Relaxed structures from a DFT study of interstitial O at the coincidence interface of Si-terminated CoSi2(111) with N-terminated wurtzite AlN(000-1)

They can include metastable forms and reference structures, such as a clean host or a free molecule. Learned potentials proposed many of the starting structures, and made any amorphous part.

A periodic cell (Al52Co36N52OSi72), relaxed in r2SCAN with the first 53 atoms held:
213
Lattice="11.2757 0 0 -5.6379 9.765 0 -1.1469 0.1713 22.6088" pbc="T T T"
Co 1.336 0.037 0.411
Co 5.09 0.062 0.425
Co 3.143 3.246 0.444
Co -0.554 3.274 0.433
Co -2.417 6.636 0.377
Co 5.113 6.554 0.401
Co 3.284 9.759 0.373
Co 6.971 3.286 0.582
Si -0.534 5.492 1.172
Si 3.195 5.456 1.185
Si 1.358 8.713 1.197
Si 5.07 2.213 1.343
Si 8.859 2.172 1.307
Si 6.989 5.485 1.274
Si 5.119 8.709 1.316
Si -2.42 8.757 1.317
Si 1.305 2.182 1.351
N 0.176 6.709 19.482
N 4.488 2.232 19.63
N 7.559 2.936 19.614
N -0.649 3.712 19.625
N 2.351 4.533 19.625
N 5.415 5.24 19.62
N -2.798 5.924 19.609
N 3.19 7.514 19.621
N -2.012 8.928 19.637
N 0.988 9.7 19.614
N 9.715 0.719 19.677
N 1.488 1.466 19.693
N -5.023 8.213 19.681
Al 6.229 1.706 20.177
Al 4.09 4 20.186
Al 7.144 4.7 20.184
Al -1.04 5.482 20.207
Al 1.856 6.281 20.202
Al -0.272 8.388 20.196
Al 3.259 0.918 20.273
Al -1.973 2.517 20.271
Al 1.117 3.248 20.291
Al 4.889 6.96 20.266
Al -3.301 7.631 20.295
Al 2.716 9.279 20.291
Al 0.179 0.21 20.4
Si 0.177 4.501 22.486
Si -5.459 7.832 22.547
Si 2.111 7.807 22.468
Si -1.71 7.852 22.473
Si -1.66 1.294 22.553
Si 2.057 1.276 22.568
Si 5.848 1.311 22.583
Si 3.943 4.515 22.59
Si -3.594 4.557 22.588
Co 0.189 6.721 22.59
Si 1.35 6.535 2.705
Si 5.084 6.515 2.744
Si -2.418 6.556 2.742
Si 3.24 9.758 2.749
Si 5.083 0.021 2.775
Si -0.529 3.239 2.773
Si 3.2 3.229 2.797
Si 6.964 3.25 2.842
Si -4.301 9.775 2.791
Co -0.499 5.448 3.427
Co 8.869 2.14 3.547
Co 3.18 5.419 3.464
Co 6.967 5.464 3.513
Co 1.342 8.687 3.459
Co 1.331 2.153 3.637
Co 5.077 2.152 3.626
Co -2.43 8.704 3.589
Co 5.101 8.663 3.566
Si -2.398 4.36 4.134
Si 6.98 1.058 4.348
Si 1.329 4.326 4.339
Si 5.076 4.359 4.275
Si -0.533 7.603 4.274
Si 3.197 7.58 4.296
Si -0.547 1.046 4.38
Si -4.299 7.611 4.36
Si 3.199 1.075 4.462
Si -0.493 5.413 5.721
Si 8.87 2.06 5.798
Si 3.153 5.377 5.77
Si 6.962 5.444 5.755
Si 5.088 8.633 5.837
Si 1.349 8.66 5.774
Si 1.328 2.085 5.926
Si 5.091 2.111 5.885
Si -2.424 8.68 5.868
Co -2.404 4.309 6.356
Co 5.086 4.37 6.586
Co 3.149 7.514 6.586
Co -0.495 7.551 6.561
Co -0.605 0.942 6.758
Co 7.039 1.034 6.758
Co 1.299 4.326 6.762
Co -4.29 7.594 6.762
Co 3.195 1.023 6.879
Si -0.616 3.188 7.121
Si 7.032 3.263 7.07
Si -2.375 6.432 7.083
Si 5.034 6.518 7.139
Si 3.216 3.228 7.283
Si -0.517 9.696 7.283
Si 3.187 9.562 7.432
Si 1.277 6.492 7.479
Si -4.322 9.74 7.619
Si -2.394 4.272 8.638
Si 5.294 3.734 8.745
Si 3.218 7.218 8.844
Si -0.752 7.465 8.822
Si -0.421 1.224 8.937
Si 6.915 0.537 8.994
Si 1.69 4.382 9.021
Si -4.624 7.684 9.012
Co 7.247 2.803 9.259
Co -0.39 3.482 9.302
Co 5.184 5.921 9.276
Co -2.738 6.396 9.287
Co 3.459 2.625 9.45
Co -1.062 9.677 9.455
Co 1.312 6.536 9.979
O 9.585 0.847 10.062
Si 7.044 4.903 10.229
Co 2.756 8.957 10.177
Si -0.843 5.479 10.306
Co -4.827 9.657 10.323
Si 5.537 1.852 10.355
Si 1.216 2.489 10.434
Si 9.138 2.472 10.369
Si 3.79 4.574 10.405
Si 4.837 7.762 10.54
Si -2.893 8.255 10.469
Si 0.493 8.555 10.547
Si 2.931 0.851 10.618
N 6.067 1.825 12.145
N 7.083 4.842 12.083
N -1.068 5.492 12.13
N 9.223 2.514 12.156
N 1.088 3.126 12.175
N 4.008 4.191 12.172
N 1.894 6.265 12.201
N 4.954 7.176 12.243
N -3.139 7.851 12.24
N 0.229 0.249 12.298
N -0.125 8.553 12.259
N 2.746 9.305 12.272
N 3.195 1.013 12.396
Al 9.745 0.709 12.709
Al 7.465 3.049 12.663
Al -0.67 3.708 12.685
Al 5.363 5.395 12.725
Al -2.812 6.037 12.669
Al 6.727 0.11 12.826
Al 4.406 2.378 12.819
Al 2.255 4.552 12.769
Al 0.232 6.758 12.766
Al 3.134 7.561 12.762
Al -4.942 8.335 12.829
Al 1.453 1.445 12.944
Al -1.856 9.063 12.882
N 9.734 0.76 14.646
N 7.528 3.02 14.586
N -0.68 3.739 14.596
N 5.38 5.289 14.626
N -2.851 6.006 14.588
N 4.489 2.309 14.696
N 2.32 4.498 14.662
N 0.166 6.765 14.665
N 3.211 7.521 14.677
N -4.986 8.259 14.711
N -1.955 9.026 14.736
N 1.038 9.823 14.702
N 1.477 1.5 14.789
Al -1.997 2.499 15.207
Al 7.117 4.769 15.21
Al -1.127 5.486 15.199
Al 1.915 6.266 15.226
Al 2.791 9.287 15.238
Al 0.167 0.24 15.3
Al 3.22 1.013 15.311
Al 6.233 1.797 15.265
Al 1.034 3.255 15.287
Al 4.065 4.054 15.266
Al 4.95 7.035 15.256
Al -3.264 7.746 15.269
Al -0.227 8.523 15.269
N -1.987 2.488 17.121
N 7.123 4.739 17.117
N -1.124 5.465 17.086
N 1.925 6.254 17.11
N -0.256 8.501 17.138
N 2.779 9.27 17.142
N 0.174 0.229 17.193
N 3.214 0.982 17.193
N 6.238 1.754 17.155
N 1.052 3.244 17.172
N 4.08 4.017 17.157
N 4.95 7.009 17.154
N -3.287 7.725 17.159
Al 0.178 6.731 17.633
Al 4.5 2.251 17.741
Al 7.562 2.983 17.719
Al -0.684 3.732 17.729
Al 2.339 4.518 17.733
Al 5.396 5.262 17.726
Al -2.833 5.974 17.718
Al 3.208 7.517 17.72
Al -1.993 8.978 17.742
Al 1.038 9.744 17.721
Al 9.719 0.736 17.769
Al 1.473 1.482 17.783
Al -5.021 8.244 17.776

A periodic cell (Al52Co36N52OSi72), relaxed in r2SCAN with the first 53 atoms held:
213
Lattice="11.2757 0 0 -5.6379 9.765 0 -1.1469 0.1713 22.6088" pbc="T T T"
Co 1.336 0.037 0.411
Co 5.09 0.062 0.425
Co 3.143 3.246 0.444
Co -0.554 3.274 0.433
Co -2.417 6.636 0.377
Co 5.113 6.554 0.401
Co 3.284 9.759 0.373
Co 6.971 3.286 0.582
Si -0.534 5.492 1.172
Si 3.195 5.456 1.185
Si 1.358 8.713 1.197
Si 5.07 2.213 1.343
Si 8.859 2.172 1.307
Si 6.989 5.485 1.274
Si 5.119 8.709 1.316
Si -2.42 8.757 1.317
Si 1.305 2.182 1.351
N 0.176 6.709 19.482
N 4.488 2.232 19.63
N 7.559 2.936 19.614
N -0.649 3.712 19.625
N 2.351 4.533 19.625
N 5.415 5.24 19.62
N -2.798 5.924 19.609
N 3.19 7.514 19.621
N -2.012 8.928 19.637
N 0.988 9.7 19.614
N 9.715 0.719 19.677
N 1.488 1.466 19.693
N -5.023 8.213 19.681
Al 6.229 1.706 20.177
Al 4.09 4 20.186
Al 7.144 4.7 20.184
Al -1.04 5.482 20.207
Al 1.856 6.281 20.202
Al -0.272 8.388 20.196
Al 3.259 0.918 20.273
Al -1.973 2.517 20.271
Al 1.117 3.248 20.291
Al 4.889 6.96 20.266
Al -3.301 7.631 20.295
Al 2.716 9.279 20.291
Al 0.179 0.21 20.4
Si 0.177 4.501 22.486
Si -5.459 7.832 22.547
Si 2.111 7.807 22.468
Si -1.71 7.852 22.473
Si -1.66 1.294 22.553
Si 2.057 1.276 22.568
Si 5.848 1.311 22.583
Si 3.943 4.515 22.59
Si -3.594 4.557 22.588
Co 0.189 6.721 22.59
Si 5.093 6.535 2.742
Si -2.423 6.567 2.743
Si 1.348 6.551 2.695
Si 3.249 9.774 2.743
Si 1.347 0.027 2.781
Si 5.08 0.038 2.769
Si -0.526 3.248 2.771
Si 3.204 3.248 2.791
Si 6.961 3.263 2.842
Co -0.499 5.461 3.415
Co 1.34 8.709 3.444
Co 8.869 2.149 3.549
Co 3.183 5.446 3.453
Co 6.963 5.476 3.526
Co 1.343 2.17 3.634
Co 5.071 2.166 3.634
Co -2.428 8.721 3.587
Co 5.124 8.692 3.559
Si -2.396 4.37 4.125
Si -0.533 7.619 4.249
Si 3.217 7.621 4.245
Si 6.977 1.085 4.338
Si 1.338 4.341 4.319
Si 5.072 4.372 4.278
Si -0.533 1.073 4.382
Si -4.292 7.627 4.371
Si 3.195 1.085 4.474
Si -0.511 5.412 5.691
Si 3.181 5.424 5.738
Si 1.344 8.714 5.734
Si 8.873 2.084 5.799
Si 6.936 5.459 5.772
Si 5.152 8.69 5.837
Si 1.343 2.115 5.927
Si 5.066 2.13 5.896
Si -2.435 8.703 5.863
Co -2.409 4.311 6.348
Co -0.493 7.574 6.545
Co 3.205 7.621 6.514
Co 5.044 4.387 6.604
Co -0.563 1.023 6.747
Co 1.327 4.361 6.731
Co 7.023 1.056 6.777
Co -4.272 7.606 6.805
Co 3.169 1.015 6.946
Si -0.594 3.234 7.144
Si 7.006 3.291 7.067
Si -2.381 6.419 7.051
Si 1.343 6.537 7.124
Si 5.048 6.541 7.165
Si 3.201 3.234 7.311
Si -0.51 9.727 7.292
Si 3.244 9.692 7.356
Si -4.379 9.749 7.717
Si -2.45 4.292 8.628
Si 3.109 7.414 8.705
Si -1.072 7.662 8.711
Si 5.252 3.744 8.769
Si 7.031 0.532 9.024
Si -0.562 1.243 9.018
Si 1.714 4.467 9.013
Si 6.477 7.566 9.034
Co 7.213 2.808 9.235
Co -2.843 6.42 9.236
Co -0.373 3.626 9.317
Co 4.891 5.916 9.318
Co 3.478 2.503 9.439
Co -1.103 9.744 9.444
O 0.075 6.895 10.01
Si 6.929 4.955 10.181
Si 5.549 1.829 10.35
Si 9.132 2.42 10.268
Si -1.034 5.521 10.308
Co 2.429 6.148 10.349
Co 2.653 8.917 10.305
Co -4.975 9.599 10.283
Si 1.221 2.529 10.395
Si 3.724 4.388 10.53
Si -3.043 8.219 10.48
Si 0.401 8.562 10.542
Si 2.828 0.783 10.614
Si 4.683 7.718 10.602
N 6.068 1.777 12.137
N 9.225 2.464 12.082
N 7.054 4.825 12.051
N -1.091 5.494 12.118
N 1.083 3.106 12.165
N 0.2 0.224 12.302
N 4.038 4.073 12.274
N 1.923 6.229 12.31
N 4.945 7.139 12.298
N -3.177 7.815 12.253
N -0.139 8.503 12.26
N 2.752 9.291 12.304
N 3.163 0.964 12.385
Al 7.461 3.019 12.617
Al -0.678 3.686 12.637
Al 9.738 0.699 12.734
Al -2.847 6.011 12.679
Al 4.41 2.293 12.847
Al 2.271 4.497 12.81
Al 5.35 5.349 12.757
Al 0.228 6.723 12.805
Al 3.146 7.547 12.831
Al -4.965 8.313 12.842
Al 1.082 9.838 12.824
Al 1.43 1.422 12.938
Al -1.882 9.018 12.875
N 7.525 2.999 14.559
N -0.69 3.721 14.566
N -2.862 5.98 14.591
N 9.725 0.749 14.661
N 4.487 2.261 14.716
N 2.316 4.464 14.697
N 5.375 5.264 14.653
N 0.162 6.739 14.682
N 3.209 7.512 14.725
N -4.994 8.244 14.727
N -1.963 8.996 14.732
N 1.031 9.794 14.702
N 1.467 1.478 14.786
Al -2.004 2.49 15.204
Al 7.112 4.742 15.214
Al -1.136 5.46 15.2
Al 1.917 6.239 15.241
Al 0.16 0.224 15.308
Al 3.208 0.982 15.317
Al 6.237 1.771 15.264
Al 1.02 3.231 15.29
Al 4.064 4.016 15.274
Al 4.951 7.015 15.274
Al -3.274 7.724 15.274
Al -0.236 8.503 15.275
Al 2.783 9.277 15.257
N -1.99 2.481 17.118
N 7.123 4.723 17.119
N -1.128 5.451 17.085
N 1.922 6.241 17.121
N -0.26 8.489 17.141
N 0.169 0.218 17.199
N 3.207 0.966 17.198
N 6.24 1.742 17.155
N 1.043 3.229 17.175
N 4.079 3.999 17.164
N 4.95 6.995 17.167
N -3.29 7.711 17.162
N 2.774 9.264 17.155
Al 0.175 6.72 17.635
Al 4.499 2.236 17.74
Al 7.561 2.972 17.722
Al -0.688 3.721 17.733
Al 2.336 4.504 17.733
Al 5.394 5.248 17.728
Al -2.836 5.961 17.719
Al 3.205 7.507 17.722
Al -1.997 8.965 17.746
Al 1.034 9.734 17.725
Al 9.716 0.729 17.771
Al 1.468 1.47 17.787
Al -5.023 8.233 17.779

A periodic cell (Al52Co36N52OSi72), relaxed in r2SCAN with the first 53 atoms held:
213
Lattice="11.2757 0 0 -5.6379 9.765 0 -1.1469 0.1713 22.6088" pbc="T T T"
Co 1.336 0.037 0.411
Co 5.09 0.062 0.425
Co 3.143 3.246 0.444
Co -0.554 3.274 0.433
Co -2.417 6.636 0.377
Co 5.113 6.554 0.401
Co 3.284 9.759 0.373
Co 6.971 3.286 0.582
Si -0.534 5.492 1.172
Si 3.195 5.456 1.185
Si 1.358 8.713 1.197
Si 5.07 2.213 1.343
Si 8.859 2.172 1.307
Si 6.989 5.485 1.274
Si 5.119 8.709 1.316
Si -2.42 8.757 1.317
Si 1.305 2.182 1.351
N 0.176 6.709 19.482
N 4.488 2.232 19.63
N 7.559 2.936 19.614
N -0.649 3.712 19.625
N 2.351 4.533 19.625
N 5.415 5.24 19.62
N -2.798 5.924 19.609
N 3.19 7.514 19.621
N -2.012 8.928 19.637
N 0.988 9.7 19.614
N 9.715 0.719 19.677
N 1.488 1.466 19.693
N -5.023 8.213 19.681
Al 6.229 1.706 20.177
Al 4.09 4 20.186
Al 7.144 4.7 20.184
Al -1.04 5.482 20.207
Al 1.856 6.281 20.202
Al -0.272 8.388 20.196
Al 3.259 0.918 20.273
Al -1.973 2.517 20.271
Al 1.117 3.248 20.291
Al 4.889 6.96 20.266
Al -3.301 7.631 20.295
Al 2.716 9.279 20.291
Al 0.179 0.21 20.4
Si 0.177 4.501 22.486
Si -5.459 7.832 22.547
Si 2.111 7.807 22.468
Si -1.71 7.852 22.473
Si -1.66 1.294 22.553
Si 2.057 1.276 22.568
Si 5.848 1.311 22.583
Si 3.943 4.515 22.59
Si -3.594 4.557 22.588
Co 0.189 6.721 22.59
Si 8.866 0.024 2.743
Si -2.409 6.579 2.742
Si 1.358 6.571 2.718
Si 5.099 6.562 2.749
Si 1.348 0.042 2.786
Si 5.096 0.047 2.77
Si -0.517 3.271 2.78
Si 3.224 3.269 2.796
Si 6.977 3.264 2.842
Co -0.493 5.492 3.442
Co 3.205 5.475 3.448
Co 6.979 5.476 3.5
Co 1.339 8.724 3.498
Co 1.362 2.189 3.619
Co 5.102 2.169 3.646
Co 8.878 2.158 3.571
Co -2.413 8.734 3.568
Co 5.09 8.736 3.559
Si -2.39 4.385 4.133
Si 1.358 4.378 4.31
Si 5.085 4.389 4.274
Si -4.305 7.641 4.28
Si 3.211 7.636 4.314
Si -0.536 7.654 4.312
Si -0.512 1.116 4.391
Si 7.006 1.095 4.4
Si 3.221 1.1 4.455
Si -0.471 5.505 5.738
Si 3.217 5.476 5.734
Si 6.949 5.504 5.741
Si 8.909 2.126 5.84
Si -2.433 8.721 5.842
Si 1.35 8.729 5.837
Si 5.083 8.764 5.827
Si 1.406 2.178 5.904
Si 5.109 2.15 5.908
Co -2.391 4.394 6.351
Co 5.081 4.398 6.596
Co 3.188 7.631 6.612
Co -4.352 7.677 6.573
Co 1.408 4.418 6.652
Co -0.551 7.652 6.653
Co -0.468 1.14 6.785
Co 3.222 1.029 6.906
Co 7.104 1.074 6.943
Si 7.06 3.342 7.06
Si -0.543 3.385 7.086
Si -2.48 6.49 7.135
Si 5.044 6.562 7.135
Si 3.222 3.246 7.331
Si 1.386 6.543 7.434
Si -0.466 9.817 7.359
Si 3.411 9.634 7.539
Si -4.277 9.704 7.624
Si 5.284 3.729 8.723
Si -2.361 4.244 8.681
Si -0.556 7.052 8.761
Si -4.53 7.294 8.774
Si 1.493 4.378 8.942
Si -0.476 0.988 9.037
Si 3.193 7.394 8.951
Co -1.759 8.921 9.067
Si 7.522 0.701 9.153
Co 7.233 2.852 9.222
Co -0.44 3.231 9.293
Co 5.04 5.865 9.251
Co 3.607 2.403 9.44
Co -2.589 6.365 9.387
Co 1.23 6.461 9.966
Co 3.639 9.457 9.992
Si 7.021 4.946 10.193
O 6.304 0.174 10.284
Si 9.106 2.197 10.33
Si 5.656 1.878 10.411
Si 1.294 2.41 10.399
Si 3.673 4.418 10.355
Si -0.795 5.26 10.358
Co -4.92 9.521 10.403
Si 5.016 7.663 10.528
Si -0.12 8.452 10.497
Si 2.927 0.66 10.555
Si -3.248 8.042 10.625
N 9.202 2.414 12.129
N 1.106 3.056 12.144
N 3.962 4.107 12.14
N 7.056 4.792 12.061
N 6.066 1.823 12.19
N -1.074 5.363 12.166
N 1.868 6.241 12.155
N 4.931 7.1 12.238
N -0.266 8.47 12.245
N 2.775 9.267 12.165
N 3.197 0.887 12.348
N 0.212 0.189 12.361
N -3.222 7.733 12.374
Al 9.723 0.644 12.74
Al 7.467 3.01 12.669
Al -0.672 3.585 12.686
Al 2.232 4.519 12.749
Al 5.324 5.315 12.702
Al -2.829 5.927 12.704
Al 3.118 7.528 12.707
Al 1.082 9.798 12.702
Al 4.367 2.301 12.791
Al 0.202 6.685 12.752
Al 1.467 1.376 12.926
Al -5.008 8.265 12.893
Al -1.943 8.971 12.948
N 7.524 2.979 14.588
N -0.686 3.67 14.596
N 2.301 4.464 14.645
N 5.357 5.234 14.614
N -2.862 5.938 14.617
N 0.147 6.719 14.65
N 3.189 7.483 14.643
N 1.022 9.758 14.619
N 9.716 0.716 14.667
N 4.46 2.253 14.678
N 1.476 1.454 14.778
N -5.02 8.207 14.759
N -1.986 8.973 14.78
Al 6.22 1.737 15.219
Al -2.011 2.453 15.221
Al 7.094 4.718 15.219
Al -1.132 5.428 15.199
Al 1.901 6.232 15.212
Al 2.766 9.242 15.219
Al 0.154 0.204 15.306
Al 3.205 0.971 15.327
Al 1.03 3.209 15.281
Al 4.046 4.003 15.251
Al 4.915 6.981 15.257
Al -3.291 7.685 15.29
Al -0.237 8.48 15.258
N 6.231 1.72 17.128
N -1.995 2.464 17.129
N 4.071 3.988 17.148
N 7.109 4.711 17.123
N -1.127 5.437 17.087
N 1.917 6.23 17.1
N -0.259 8.476 17.13
N 2.765 9.244 17.131
N 0.167 0.208 17.199
N 3.206 0.958 17.204
N 1.048 3.218 17.169
N 4.931 6.978 17.156
N -3.298 7.693 17.174
Al 0.172 6.708 17.631
Al 4.497 2.227 17.736
Al 7.55 2.955 17.714
Al -0.687 3.707 17.73
Al 2.333 4.496 17.73
Al 5.383 5.237 17.726
Al -2.84 5.944 17.718
Al 3.194 7.495 17.719
Al -1.999 8.951 17.74
Al 1.03 9.721 17.718
Al 9.709 0.712 17.766
Al 1.466 1.46 17.788
Al -5.033 8.219 17.773

A periodic cell (Al52Co36N52OSi72), relaxed in r2SCAN with the first 53 atoms held:
213
Lattice="11.2757 0 0 -5.6379 9.765 0 -1.1469 0.1713 22.6088" pbc="T T T"
Co 1.336 0.037 0.411
Co 5.09 0.062 0.425
Co 3.143 3.246 0.444
Co -0.554 3.274 0.433
Co -2.417 6.636 0.377
Co 5.113 6.554 0.401
Co 3.284 9.759 0.373
Co 6.971 3.286 0.582
Si -0.534 5.492 1.172
Si 3.195 5.456 1.185
Si 1.358 8.713 1.197
Si 5.07 2.213 1.343
Si 8.859 2.172 1.307
Si 6.989 5.485 1.274
Si 5.119 8.709 1.316
Si -2.42 8.757 1.317
Si 1.305 2.182 1.351
N 0.176 6.709 19.482
N 4.488 2.232 19.63
N 7.559 2.936 19.614
N -0.649 3.712 19.625
N 2.351 4.533 19.625
N 5.415 5.24 19.62
N -2.798 5.924 19.609
N 3.19 7.514 19.621
N -2.012 8.928 19.637
N 0.988 9.7 19.614
N 9.715 0.719 19.677
N 1.488 1.466 19.693
N -5.023 8.213 19.681
Al 6.229 1.706 20.177
Al 4.09 4 20.186
Al 7.144 4.7 20.184
Al -1.04 5.482 20.207
Al 1.856 6.281 20.202
Al -0.272 8.388 20.196
Al 3.259 0.918 20.273
Al -1.973 2.517 20.271
Al 1.117 3.248 20.291
Al 4.889 6.96 20.266
Al -3.301 7.631 20.295
Al 2.716 9.279 20.291
Al 0.179 0.21 20.4
Si 0.177 4.501 22.486
Si -5.459 7.832 22.547
Si 2.111 7.807 22.468
Si -1.71 7.852 22.473
Si -1.66 1.294 22.553
Si 2.057 1.276 22.568
Si 5.848 1.311 22.583
Si 3.943 4.515 22.59
Si -3.594 4.557 22.588
Co 0.189 6.721 22.59
Si 1.352 6.54 2.699
Si 5.092 6.536 2.744
Si -2.424 6.557 2.737
Si 3.235 9.765 2.747
Si 5.083 0.026 2.775
Si -0.53 3.241 2.769
Si 3.21 3.252 2.796
Si 6.967 3.256 2.841
Si -4.309 9.783 2.787
Co -0.505 5.45 3.412
Co 8.868 2.144 3.549
Co 3.195 5.455 3.467
Co 6.968 5.47 3.511
Co 1.34 8.685 3.46
Co 1.344 2.167 3.609
Co 5.085 2.157 3.625
Co -2.443 8.711 3.572
Co 5.088 8.683 3.583
Si -2.398 4.361 4.141
Si -0.544 7.604 4.234
Si 6.993 1.055 4.349
Si 1.341 4.348 4.298
Si 5.077 4.368 4.269
Si 3.196 7.61 4.34
Si -0.532 1.075 4.372
Si 3.201 1.082 4.437
Si -4.316 7.619 4.35
Si -0.497 5.404 5.701
Si 6.949 5.449 5.747
Si 8.889 2.067 5.81
Si 3.177 5.443 5.768
Si 1.33 8.649 5.776
Si -2.462 8.681 5.839
Si 1.357 2.132 5.885
Si 5.109 2.108 5.874
Si 5.071 8.693 5.873
Co -2.41 4.307 6.366
Co -0.544 7.546 6.5
Co 1.354 4.358 6.645
Co 5.089 4.383 6.582
Co -0.526 1.057 6.723
Co -4.319 7.601 6.744
Co 3.137 7.594 6.684
Co 3.199 1.026 6.846
Co 7.072 0.996 6.773
Si -0.566 3.263 7.142
Si 7.03 3.252 7.061
Si -2.413 6.422 7.056
Si 3.226 3.226 7.238
Si 5.003 6.538 7.175
Si -0.56 9.661 7.229
Si 1.244 6.506 7.421
Si 3.338 9.667 7.566
Si -4.33 9.781 7.559
Si 5.261 3.723 8.712
Si -2.442 4.227 8.655
Si -0.879 7.42 8.722
Si 6.647 0.657 8.887
Si 1.711 4.24 8.907
Si -4.679 7.725 8.95
Si -0.564 1.174 8.99
Si 3.142 7.197 8.987
Co 7.195 2.792 9.256
Co 5.199 5.912 9.311
Co -2.891 6.378 9.267
Co 3.401 2.626 9.447
Co -0.411 3.545 9.364
Co -1.195 9.644 9.404
Co 0.975 6.296 9.74
O 1.643 9.34 10.01
Co 3.571 9.486 10.06
Si 9.083 2.286 10.337
Si 7.003 4.845 10.27
Si -1.08 5.482 10.339
Co -4.999 9.619 10.334
Si 5.435 1.873 10.369
Si 1.175 2.473 10.443
Si 3.825 4.527 10.43
Si -3.015 8.239 10.49
Si 0.306 8.395 10.48
Si 2.849 0.825 10.607
Si 4.895 7.728 10.571
N 6.049 1.79 12.131
N 9.221 2.47 12.144
N 7.068 4.804 12.109
N 1.075 3.117 12.181
N 4.013 4.154 12.195
N -1.131 5.476 12.157
N 1.906 6.247 12.241
N -0.12 8.508 12.213
N 4.956 7.152 12.263
N -3.163 7.828 12.262
N 2.836 9.305 12.29
N 0.228 0.247 12.354
N 3.176 0.987 12.38
Al 7.463 3.009 12.662
Al -0.692 3.686 12.674
Al -2.852 6.02 12.714
Al 9.762 0.712 12.781
Al 4.398 2.341 12.833
Al 2.254 4.534 12.78
Al 5.354 5.368 12.752
Al 0.23 6.716 12.762
Al 3.141 7.552 12.782
Al 1.129 9.835 12.761
Al -4.95 8.33 12.857
Al -1.86 9.04 12.868
Al 1.454 1.442 12.964
N 7.527 3 14.587
N -0.686 3.728 14.593
N 5.374 5.273 14.644
N -2.867 5.992 14.615
N 9.745 0.763 14.699
N 4.489 2.286 14.702
N 2.32 4.477 14.673
N 0.157 6.749 14.661
N 3.215 7.509 14.693
N -4.99 8.248 14.735
N -1.953 9.01 14.725
N 1.042 9.796 14.657
N 1.483 1.491 14.805
Al -1.998 2.497 15.227
Al 7.109 4.748 15.223
Al -1.132 5.474 15.203
Al 1.913 6.252 15.219
Al 2.792 9.278 15.233
Al 0.173 0.233 15.32
Al 3.222 0.995 15.318
Al 6.238 1.767 15.252
Al 1.028 3.245 15.295
Al 4.062 4.033 15.274
Al 4.948 7.022 15.273
Al -3.266 7.737 15.281
Al -0.224 8.509 15.26
N 6.24 1.74 17.146
N -1.989 2.487 17.134
N 7.12 4.728 17.124
N -1.125 5.459 17.088
N 1.923 6.245 17.108
N -0.255 8.495 17.131
N 2.775 9.264 17.142
N 0.177 0.222 17.207
N 3.216 0.972 17.198
N 1.048 3.238 17.178
N 4.079 4.005 17.163
N 4.95 7.001 17.165
N -3.285 7.719 17.166
Al 0.178 6.725 17.632
Al 4.503 2.241 17.741
Al 7.559 2.973 17.722
Al -0.684 3.728 17.734
Al 2.337 4.512 17.734
Al 5.393 5.254 17.73
Al -2.834 5.966 17.719
Al 3.204 7.511 17.719
Al -1.99 8.97 17.745
Al 1.038 9.735 17.722
Al 9.717 0.73 17.768
Al 1.474 1.476 17.787
Al -5.02 8.237 17.781
